Relaxed structures from a DFT study of Mo on Os's site at the I2 stacking fault on (0001) in Os (P63/mmc)

They can include metastable forms and reference structures, such as a clean host or a free molecule. Learned potentials proposed many of the starting structures, and made any amorphous part.

A guest at one site (MoOs143), relaxed in r2SCAN:
144
Lattice="8.2144 -4.7426 0 0 9.4852 0 -1.3691 -0.7904 25.9871" pbc="T T T"
Os 6.845 -3.952 2.114
Os 2.737 -1.582 2.113
Os 5.476 -1.581 2.113
Os 1.368 0.79 2.117
Os 4.106 0.79 2.114
Os 6.844 0.79 2.115
Os -0.002 3.161 2.113
Os 2.738 3.161 2.114
Os 5.475 3.161 2.113
Os 1.368 5.533 2.113
Os 4.106 5.532 2.115
Os 0 7.904 2.114
Os 4.107 -2.373 4.273
Os 6.844 -2.371 4.276
Os 0 0 4.273
Os 2.737 0 4.274
Os 5.477 -0.001 4.273
Os 1.368 2.37 4.274
Os 4.106 2.371 4.275
Os 6.843 2.37 4.273
Os -0.001 4.743 4.273
Os 2.738 4.743 4.273
Os 5.474 4.742 4.273
Os 1.368 7.113 4.276
Os 6.844 -3.948 6.438
Os 2.736 -1.584 6.438
Os 5.477 -1.581 6.444
Os 1.369 0.791 6.448
Os 4.109 0.794 6.439
Os 6.846 0.79 6.442
Os -0.004 3.161 6.438
Os 2.742 3.161 6.439
Os 5.476 3.162 6.444
Os 1.369 5.533 6.444
Os 4.107 5.533 6.442
Os 0.003 7.901 6.438
Os 4.108 -2.371 8.581
Os 6.85 -2.373 8.588
Os -0.001 -0.001 8.579
Os 2.741 -0.001 8.581
Os 5.477 0.001 8.581
Os 1.37 2.374 8.581
Os 4.104 2.37 8.587
Os 6.846 2.372 8.58
Os 0.001 4.743 8.581
Os 2.739 4.743 8.581
Os 5.477 4.743 8.58
Os 1.37 7.119 8.588
Os 6.827 -3.958 10.747
Os 2.746 -1.594 10.747
Os 5.469 -1.58 10.744
Os 4.118 0.784 10.748
Os 6.84 0.788 10.745
Os -0.008 3.175 10.747
Os 2.738 3.175 10.748
Os 5.477 3.162 10.745
Os 1.366 5.526 10.744
Os 4.103 5.529 10.745
Os -0.014 7.891 10.747
Mo 1.364 0.787 10.754
Os 5.492 -3.152 13.003
Os 1.375 -0.805 13.01
Os 4.106 -0.786 12.999
Os 6.849 -0.8 13.002
Os -0.01 1.593 13.01
Os 2.755 1.591 13.01
Os 5.469 1.59 13.002
Os 1.372 3.949 12.999
Os 4.112 3.942 13.002
Os 6.853 3.956 13.001
Os 0.016 6.333 13.003
Os 2.731 6.332 13.002
Os 4.105 -2.373 15.163
Os 6.842 -2.371 15.168
Os 0 0 15.165
Os 2.737 0 15.166
Os 5.476 0.001 15.163
Os 1.368 2.37 15.166
Os 4.107 2.371 15.168
Os 6.845 2.37 15.163
Os -0.002 4.742 15.163
Os 2.738 4.742 15.163
Os 5.475 4.744 15.163
Os 1.368 7.111 15.168
Os 5.475 -3.162 17.303
Os 1.368 -0.79 17.305
Os 4.107 -0.79 17.301
Os 6.844 -0.79 17.303
Os 0 1.58 17.305
Os 2.737 1.58 17.306
Os 5.477 1.581 17.303
Os 1.369 3.952 17.301
Os 4.107 3.953 17.303
Os 6.846 3.952 17.301
Os -0.001 6.322 17.303
Os 2.738 6.322 17.303
Os 4.108 -2.37 19.472
Os 6.846 -2.371 19.472
Os 0 0 19.473
Os 2.74 0 19.472
Os 5.477 0 19.473
Os 1.37 2.372 19.472
Os 4.108 2.372 19.471
Os 6.847 2.372 19.473
Os 0.001 4.743 19.472
Os 2.739 4.743 19.473
Os 5.478 4.743 19.473
Os 1.37 7.114 19.472
Os 5.477 -3.161 21.632
Os 1.37 -0.79 21.632
Os 4.108 -0.79 21.631
Os 6.846 -0.79 21.631
Os 0.001 1.582 21.632
Os 2.739 1.582 21.632
Os 5.477 1.581 21.631
Os 1.37 3.953 21.631
Os 4.108 3.953 21.631
Os 6.846 3.953 21.632
Os 0.001 6.324 21.632
Os 2.739 6.324 21.631
Os 4.107 -2.371 23.786
Os 6.845 -2.371 23.786
Os 0 0 23.786
Os 2.738 0 23.786
Os 5.476 0 23.788
Os 1.369 2.371 23.786
Os 4.107 2.371 23.786
Os 6.846 2.371 23.786
Os 0 4.743 23.786
Os 2.738 4.742 23.788
Os 5.477 4.743 23.786
Os 1.369 7.114 23.786
Os 5.477 -3.162 25.947
Os 1.369 -0.791 25.946
Os 4.107 -0.79 25.946
Os 6.845 -0.791 25.947
Os 0 1.58 25.946
Os 2.738 1.581 25.947
Os 5.476 1.581 25.946
Os 1.369 3.952 25.946
Os 4.107 3.952 25.946
Os 6.846 3.952 25.946
Os 0 6.324 25.947
Os 2.738 6.323 25.947

A guest at one site (MoOs143), relaxed in r2SCAN:
144
Lattice="8.2144 -4.7426 0 0 9.4852 0 -1.3691 -0.7904 25.9871" pbc="T T T"
Os 6.845 -3.953 2.115
Os 2.737 -1.581 2.114
Os 5.475 -1.581 2.112
Os 1.368 0.79 2.115
Os 4.107 0.79 2.112
Os 6.844 0.79 2.112
Os -0.001 3.161 2.114
Os 2.738 3.161 2.112
Os 5.476 3.162 2.114
Os 1.368 5.532 2.112
Os 4.106 5.533 2.112
Os -0.001 7.904 2.115
Os 4.106 -2.372 4.274
Os 6.848 -2.367 4.269
Os -0.001 -0.001 4.283
Os 2.74 -0.006 4.269
Os 5.475 0 4.273
Os 1.365 2.376 4.269
Os 4.107 2.371 4.274
Os 6.839 2.371 4.269
Os -0.001 4.742 4.274
Os 2.737 4.742 4.273
Os 5.473 4.737 4.269
Os 1.374 7.114 4.269
Os 6.841 -3.949 6.44
Os 2.734 -1.579 6.446
Os 5.476 -1.581 6.443
Os 1.374 0.793 6.44
Os 4.107 0.792 6.443
Os 6.847 0.79 6.443
Os 0 3.157 6.446
Os 2.739 3.161 6.443
Os 5.481 3.164 6.446
Os 1.368 5.533 6.443
Os 4.108 5.534 6.443
Os 0.001 7.899 6.44
Os 4.108 -2.37 8.583
Os 6.847 -2.362 8.586
Mo 0.001 0.001 8.591
Os 2.746 -0.004 8.586
Os 5.477 0.001 8.585
Os 1.37 2.38 8.586
Os 4.109 2.372 8.583
Os 6.839 2.368 8.585
Os 0.001 4.742 8.583
Os 2.739 4.743 8.585
Os 5.47 4.739 8.585
Os 1.378 7.11 8.586
Os 2.727 -1.581 10.745
Os 5.47 -1.588 10.746
Os 4.1 0.794 10.746
Os 6.848 0.788 10.746
Os -0.005 3.152 10.745
Os 2.738 3.153 10.746
Os 5.479 3.163 10.745
Os 1.36 5.531 10.746
Os 4.106 5.536 10.746
Os 6.827 -3.946 10.759
Os 1.379 0.796 10.761
Os -0.004 7.886 10.759
Os 5.476 -3.157 13.003
Os 1.369 -0.786 13.001
Os 4.114 -0.785 13.006
Os 6.846 -0.787 13.004
Os 0.004 1.578 13.001
Os 2.744 1.584 13.002
Os 5.483 1.58 13.005
Os 1.377 3.956 13.006
Os 4.11 3.958 13.005
Os 6.853 3.957 13.002
Os 0.004 6.321 13.003
Os 2.741 6.322 13.004
Os 4.106 -2.371 15.162
Os 6.844 -2.372 15.165
Os -0.001 -0.001 15.164
Os 2.737 -0.001 15.165
Os 5.475 -0.001 15.162
Os 1.368 2.371 15.165
Os 4.107 2.371 15.162
Os 6.845 2.371 15.164
Os -0.001 4.741 15.162
Os 2.737 4.742 15.162
Os 5.475 4.742 15.164
Os 1.367 7.113 15.165
Os 5.476 -3.162 17.303
Os 1.369 -0.791 17.303
Os 4.107 -0.79 17.304
Os 6.844 -0.791 17.303
Os -0.001 1.581 17.303
Os 2.738 1.581 17.302
Os 5.476 1.581 17.304
Os 1.369 3.952 17.304
Os 4.107 3.952 17.304
Os 6.845 3.952 17.303
Os 0 6.323 17.303
Os 2.737 6.323 17.303
Os 4.108 -2.371 19.471
Os 6.846 -2.372 19.472
Os 0.001 0 19.472
Os 2.739 0.001 19.471
Os 5.477 0 19.47
Os 1.37 2.371 19.471
Os 4.109 2.372 19.472
Os 6.847 2.372 19.472
Os 0.001 4.743 19.471
Os 2.739 4.743 19.47
Os 5.477 4.744 19.472
Os 1.369 7.114 19.472
Os 5.477 -3.16 21.63
Os 1.37 -0.79 21.631
Os 4.108 -0.79 21.631
Os 6.846 -0.79 21.63
Os 0.001 1.582 21.631
Os 2.74 1.582 21.63
Os 5.477 1.581 21.63
Os 1.37 3.953 21.631
Os 4.108 3.952 21.63
Os 6.846 3.953 21.631
Os 0.001 6.323 21.63
Os 2.739 6.324 21.63
Os 4.107 -2.371 23.785
Os 6.845 -2.372 23.786
Os 0 0 23.785
Os 2.738 0 23.786
Os 5.477 0 23.785
Os 1.369 2.371 23.786
Os 4.108 2.372 23.786
Os 6.846 2.372 23.785
Os 0 4.742 23.785
Os 2.738 4.743 23.785
Os 5.477 4.743 23.785
Os 1.369 7.114 23.786
Os 5.477 -3.161 25.946
Os 1.369 -0.791 25.946
Os 4.107 -0.79 25.946
Os 6.845 -0.791 25.945
Os -0.001 1.581 25.946
Os 2.738 1.581 25.945
Os 5.476 1.581 25.946
Os 1.369 3.952 25.946
Os 4.107 3.952 25.946
Os 6.845 3.952 25.949
Os 0 6.324 25.946
Os 2.738 6.323 25.945

A guest at one site (MoOs143), relaxed in r2SCAN:
144
Lattice="8.2144 -4.7426 0 0 9.4852 0 -1.3691 -0.7904 25.9871" pbc="T T T"
Os 6.842 -3.948 2.109
Os 2.735 -1.585 2.109
Os 5.475 -1.581 2.113
Os 1.368 0.79 2.124
Os 4.108 0.794 2.109
Os 6.844 0.79 2.113
Os -0.006 3.161 2.109
Os 2.742 3.161 2.109
Os 5.476 3.161 2.113
Os 1.368 5.533 2.113
Os 4.106 5.532 2.113
Os 0.002 7.9 2.109
Os 4.107 -2.37 4.274
Os 6.848 -2.373 4.277
Os -0.007 -0.004 4.267
Os 2.743 -0.004 4.268
Os 5.474 -0.002 4.274
Os 1.368 2.378 4.268
Os 4.103 2.369 4.277
Os 6.843 2.373 4.274
Os 0.001 4.742 4.274
Os 2.735 4.742 4.274
Os 5.477 4.74 4.274
Os 1.369 7.117 4.277
Os 6.838 -3.947 6.444
Os 2.738 -1.59 6.445
Os 5.477 -1.581 6.445
Mo 1.37 0.791 6.449
Os 4.115 0.795 6.445
Os 6.846 0.791 6.446
Os -0.008 3.167 6.445
Os 2.746 3.166 6.445
Os 5.476 3.162 6.445
Os 1.369 5.534 6.445
Os 4.108 5.533 6.446
Os 0.001 7.896 6.444
Os 4.109 -2.369 8.587
Os 6.85 -2.373 8.585
Os -0.004 -0.003 8.591
Os 2.745 -0.003 8.591
Os 5.477 -0.001 8.587
Os 1.37 2.378 8.591
Os 4.105 2.37 8.585
Os 6.846 2.374 8.587
Os 0.003 4.743 8.587
Os 2.738 4.743 8.587
Os 5.478 4.742 8.587
Os 1.37 7.119 8.585
Os 5.472 -1.583 10.747
Os 1.365 0.788 10.731
Os 6.841 0.788 10.749
Os 5.472 3.159 10.747
Os 1.365 5.531 10.747
Os 4.103 5.531 10.749
Os 6.837 -3.952 10.756
Os 2.734 -1.589 10.756
Os 4.108 0.791 10.756
Os -0.009 3.162 10.756
Os 2.739 3.162 10.756
Os -0.004 7.896 10.756
Os 5.482 -3.16 13.002
Os 1.373 -0.789 13.004
Os 4.11 -0.788 13.001
Os 6.851 -0.788 13.001
Os 0.003 1.583 13.004
Os 2.743 1.584 13.004
Os 5.479 1.582 13.001
Os 1.373 3.953 13.001
Os 4.109 3.954 13.001
Os 6.852 3.956 13.002
Os 0.004 6.327 13.002
Os 2.743 6.327 13.001
Os 4.106 -2.372 15.164
Os 6.844 -2.372 15.163
Os -0.001 0 15.164
Os 2.737 0 15.163
Os 5.475 -0.001 15.164
Os 1.368 2.37 15.163
Os 4.106 2.371 15.163
Os 6.844 2.37 15.164
Os -0.001 4.742 15.164
Os 2.737 4.742 15.164
Os 5.475 4.742 15.164
Os 1.368 7.113 15.163
Os 5.476 -3.162 17.303
Os 1.369 -0.791 17.303
Os 4.107 -0.791 17.303
Os 6.844 -0.79 17.303
Os -0.001 1.581 17.303
Os 2.738 1.581 17.303
Os 5.476 1.58 17.303
Os 1.369 3.952 17.303
Os 4.107 3.952 17.303
Os 6.845 3.952 17.303
Os -0.001 6.323 17.303
Os 2.738 6.323 17.303
Os 4.108 -2.371 19.47
Os 6.846 -2.371 19.47
Os 0.001 0.001 19.471
Os 2.739 0.001 19.47
Os 5.477 0 19.471
Os 1.37 2.371 19.47
Os 4.108 2.372 19.47
Os 6.847 2.372 19.471
Os 0.001 4.743 19.47
Os 2.739 4.743 19.471
Os 5.477 4.744 19.471
Os 1.37 7.114 19.47
Os 5.477 -3.161 21.63
Os 1.37 -0.79 21.63
Os 4.108 -0.79 21.63
Os 6.846 -0.79 21.63
Os 0.001 1.581 21.63
Os 2.739 1.582 21.63
Os 5.477 1.581 21.629
Os 1.37 3.953 21.63
Os 4.108 3.953 21.629
Os 6.846 3.953 21.63
Os 0.001 6.324 21.63
Os 2.739 6.324 21.63
Os 4.107 -2.371 23.785
Os 6.845 -2.372 23.784
Os 0 0 23.787
Os 2.738 0.001 23.784
Os 5.476 0 23.786
Os 1.37 2.371 23.784
Os 4.107 2.371 23.784
Os 6.847 2.371 23.784
Os 0 4.742 23.785
Os 2.738 4.743 23.786
Os 5.477 4.744 23.784
Os 1.369 7.114 23.784
Os 5.476 -3.162 25.946
Os 1.369 -0.791 25.946
Os 4.107 -0.791 25.944
Os 6.845 -0.79 25.944
Os 0 1.581 25.946
Os 2.738 1.581 25.946
Os 5.476 1.581 25.944
Os 1.369 3.952 25.944
Os 4.107 3.952 25.944
Os 6.846 3.952 25.946
Os 0 6.323 25.946
Os 2.739 6.323 25.944

A guest at one site (MoOs143), relaxed in r2SCAN:
144
Lattice="8.2144 -4.7426 0 0 9.4852 0 -1.3691 -0.7904 25.9871" pbc="T T T"
Os 6.836 -3.948 2.116
Os 2.738 -1.591 2.116
Os 5.476 -1.582 2.115
Mo 1.369 0.79 2.116
Os 4.115 0.794 2.116
Os 6.844 0.79 2.115
Os -0.009 3.167 2.116
Os 2.745 3.166 2.116
Os 5.475 3.161 2.115
Os 1.368 5.533 2.115
Os 4.106 5.532 2.115
Os -0.001 7.894 2.116
Os 4.107 -2.37 4.278
Os 6.848 -2.374 4.275
Os -0.006 -0.004 4.283
Os 2.742 -0.004 4.282
Os 5.474 -0.002 4.279
Os 1.368 2.377 4.282
Os 4.103 2.369 4.274
Os 6.843 2.373 4.278
Os 0.001 4.742 4.278
Os 2.735 4.742 4.279
Os 5.476 4.74 4.278
Os 1.368 7.117 4.275
Os 5.477 -1.581 6.447
Os 1.369 0.791 6.438
Os 6.846 0.791 6.448
Os 5.476 3.162 6.447
Os 1.369 5.533 6.447
Os 4.107 5.533 6.448
Os 6.844 -3.948 6.45
Os 2.736 -1.584 6.451
Os 4.109 0.795 6.451
Os -0.004 3.161 6.451
Os 2.743 3.161 6.451
Os 0.003 7.901 6.45
Os 4.109 -2.371 8.588
Os 6.847 -2.371 8.587
Os 0.002 0.001 8.586
Os 2.739 0.001 8.586
Os 5.477 0 8.588
Os 1.37 2.371 8.586
Os 4.108 2.372 8.588
Os 6.846 2.372 8.588
Os 0.001 4.744 8.588
Os 2.739 4.744 8.588
Os 5.477 4.743 8.588
Os 1.37 7.115 8.587
Os 6.841 -3.955 10.749
Os 2.734 -1.584 10.749
Os 5.47 -1.582 10.749
Os 1.364 0.788 10.742
Os 4.103 0.787 10.749
Os 6.841 0.788 10.747
Os -0.005 3.16 10.749
Os 2.733 3.16 10.749
Os 5.473 3.16 10.749
Os 1.365 5.529 10.749
Os 4.103 5.53 10.747
Os -0.004 7.902 10.749
Os 5.482 -3.158 13.003
Os 1.375 -0.79 13.002
Os 4.112 -0.789 13
Os 6.85 -0.789 13.001
Os 0.003 1.585 13.002
Os 2.743 1.584 13.002
Os 5.48 1.585 13.001
Os 1.373 3.955 13
Os 4.112 3.953 13.001
Os 6.849 3.954 13.001
Os 0.006 6.326 13.003
Os 2.742 6.327 13.001
Os 4.106 -2.372 15.162
Os 6.844 -2.372 15.162
Os -0.001 0 15.162
Os 2.737 0 15.162
Os 5.475 -0.001 15.162
Os 1.368 2.37 15.162
Os 4.106 2.371 15.161
Os 6.845 2.371 15.162
Os -0.001 4.742 15.162
Os 2.737 4.742 15.162
Os 5.475 4.743 15.162
Os 1.368 7.113 15.162
Os 5.476 -3.162 17.301
Os 1.368 -0.791 17.302
Os 4.107 -0.79 17.301
Os 6.845 -0.79 17.301
Os -0.001 1.58 17.302
Os 2.738 1.581 17.302
Os 5.476 1.581 17.301
Os 1.369 3.952 17.301
Os 4.107 3.952 17.301
Os 6.845 3.952 17.301
Os 0 6.324 17.301
Os 2.738 6.323 17.301
Os 4.108 -2.371 19.468
Os 6.846 -2.371 19.469
Os 0.001 0.001 19.473
Os 2.739 0.002 19.469
Os 5.477 0.001 19.47
Os 1.371 2.371 19.469
Os 4.108 2.372 19.468
Os 6.847 2.372 19.469
Os 0.001 4.743 19.468
Os 2.739 4.743 19.47
Os 5.478 4.744 19.469
Os 1.369 7.114 19.469
Os 5.477 -3.161 21.629
Os 1.37 -0.79 21.629
Os 4.109 -0.79 21.628
Os 6.846 -0.789 21.628
Os 0.001 1.581 21.629
Os 2.739 1.582 21.629
Os 5.477 1.581 21.628
Os 1.37 3.953 21.628
Os 4.108 3.953 21.628
Os 6.847 3.953 21.63
Os 0.001 6.324 21.629
Os 2.74 6.324 21.628
Os 4.107 -2.371 23.784
Os 6.84 -2.372 23.78
Os 0.001 0 23.793
Os 2.74 0.005 23.78
Os 5.476 0 23.784
Os 1.374 2.37 23.78
Os 4.107 2.371 23.784
Os 6.849 2.367 23.78
Os 0 4.743 23.784
Os 2.738 4.743 23.784
Os 5.475 4.748 23.78
Os 1.366 7.11 23.78
Os 2.739 -3.16 25.944
Os 5.48 -3.163 25.949
Os 1.374 -0.794 25.941
Os 4.106 -0.792 25.944
Os 0 1.587 25.941
Os 2.735 1.579 25.949
Os 5.475 1.583 25.944
Os 6.84 3.949 25.94
Os -1.368 3.952 25.944
Os 1.367 3.952 25.944
Os 4.108 3.95 25.944
Os 0 6.327 25.949

A guest at one site (MoOs143), relaxed in r2SCAN:
144
Lattice="8.2144 -4.7426 0 0 9.4852 0 -1.3691 -0.7904 25.9871" pbc="T T T"
Os 6.839 -3.949 2.123
Os 2.734 -1.58 2.114
Os 5.475 -1.583 2.118
Os 1.374 0.793 2.124
Os 4.105 0.792 2.118
Os 6.847 0.79 2.118
Os -0.001 3.158 2.114
Os 2.738 3.159 2.118
Os 5.478 3.163 2.114
Os 1.366 5.533 2.118
Os 4.108 5.534 2.118
Os -0.001 7.897 2.123
Os 4.106 -2.372 4.278
Os 6.848 -2.367 4.282
Os -0.001 -0.001 4.268
Os 2.74 -0.006 4.282
Os 5.475 0 4.279
Os 1.365 2.375 4.282
Os 4.107 2.371 4.278
Os 6.839 2.371 4.282
Os -0.001 4.742 4.278
Os 2.737 4.742 4.279
Os 5.473 4.737 4.282
Os 1.374 7.114 4.282
Os 6.846 -3.952 6.446
Os 2.738 -1.581 6.446
Os 5.476 -1.58 6.447
Os 1.369 0.79 6.446
Os 4.108 0.791 6.447
Os 6.845 0.79 6.447
Os 0 3.162 6.446
Os 2.739 3.162 6.447
Os 5.477 3.162 6.446
Os 1.37 5.532 6.447
Os 4.107 5.533 6.447
Os 0.001 7.905 6.446
Os 4.108 -2.371 8.587
Os 6.847 -2.37 8.587
Os 0.001 0 8.584
Os 2.739 0 8.587
Os 5.477 0.001 8.586
Os 1.369 2.372 8.587
Os 4.109 2.372 8.587
Os 6.846 2.372 8.586
Os 0.001 4.743 8.587
Os 2.739 4.743 8.586
Os 5.477 4.742 8.586
Os 1.371 7.115 8.587
Os 6.84 -3.953 10.747
Os 2.733 -1.583 10.746
Os 5.472 -1.584 10.747
Os 1.365 0.788 10.748
Os 4.103 0.789 10.747
Os 6.842 0.788 10.747
Os -0.005 3.158 10.746
Os 2.734 3.159 10.747
Os 5.472 3.16 10.747
Os 1.364 5.531 10.747
Os 4.103 5.531 10.747
Os -0.004 7.9 10.747
Os 5.481 -3.158 13
Os 1.373 -0.789 13
Os 4.112 -0.788 13.001
Os 6.849 -0.787 13
Os 0.003 1.583 13
Os 2.742 1.583 12.999
Os 5.48 1.583 13
Os 1.374 3.955 13.001
Os 4.111 3.955 13
Os 6.85 3.955 13.002
Os 0.005 6.325 13
Os 2.743 6.325 13
Os 4.106 -2.372 15.161
Os 6.844 -2.372 15.161
Os -0.001 -0.001 15.161
Os 2.737 -0.001 15.161
Os 5.475 -0.001 15.161
Os 1.368 2.37 15.161
Os 4.106 2.371 15.161
Os 6.844 2.371 15.161
Os -0.001 4.742 15.161
Os 2.737 4.742 15.161
Os 5.476 4.742 15.161
Os 1.368 7.113 15.161
Os 5.476 -3.162 17.3
Os 1.369 -0.791 17.3
Os 4.107 -0.791 17.301
Os 6.845 -0.791 17.3
Os -0.001 1.581 17.3
Os 2.738 1.581 17.3
Os 5.476 1.581 17.3
Os 1.369 3.952 17.301
Os 4.107 3.951 17.3
Os 6.845 3.952 17.304
Os 0 6.323 17.3
Os 2.738 6.323 17.3
Os 4.107 -2.371 19.468
Os 6.846 -2.371 19.469
Os 0.001 0 19.47
Os 2.739 0.001 19.467
Os 5.477 0 19.468
Os 1.37 2.372 19.467
Os 4.109 2.372 19.469
Os 6.846 2.372 19.47
Os 0.001 4.742 19.468
Os 2.739 4.743 19.468
Os 5.477 4.743 19.47
Os 1.369 7.115 19.469
Os 5.48 -3.157 21.625
Os 1.373 -0.794 21.625
Os 4.108 -0.79 21.627
Os 6.846 -0.79 21.629
Os -0.002 1.586 21.625
Os 2.739 1.581 21.629
Os 5.472 1.581 21.625
Os 4.106 3.949 21.625
Os 1.37 3.953 21.627
Os 6.846 3.953 21.638
Os 0.006 6.324 21.625
Os 2.739 6.324 21.629
Os 4.107 -2.373 23.784
Os 6.845 -2.375 23.788
Os 0.006 0.003 23.778
Os 2.737 0.002 23.784
Os 5.478 0 23.784
Os 1.37 2.369 23.784
Os 4.111 2.373 23.788
Os 6.846 2.365 23.779
Os -0.001 4.743 23.784
Os 2.739 4.744 23.784
Os 5.471 4.746 23.779
Os 1.366 7.116 23.788
Os 5.476 -3.152 25.947
Os 1.377 -0.795 25.947
Os 4.107 -0.79 25.947
Os 6.846 -0.791 25.947
Os 0 1.59 25.947
Os 2.738 1.581 25.947
Os 5.468 1.576 25.947
Os 4.099 3.948 25.947
Os 1.369 3.952 25.947
Mo 6.845 3.952 25.949
Os 0.008 6.319 25.947
Os 2.738 6.324 25.947
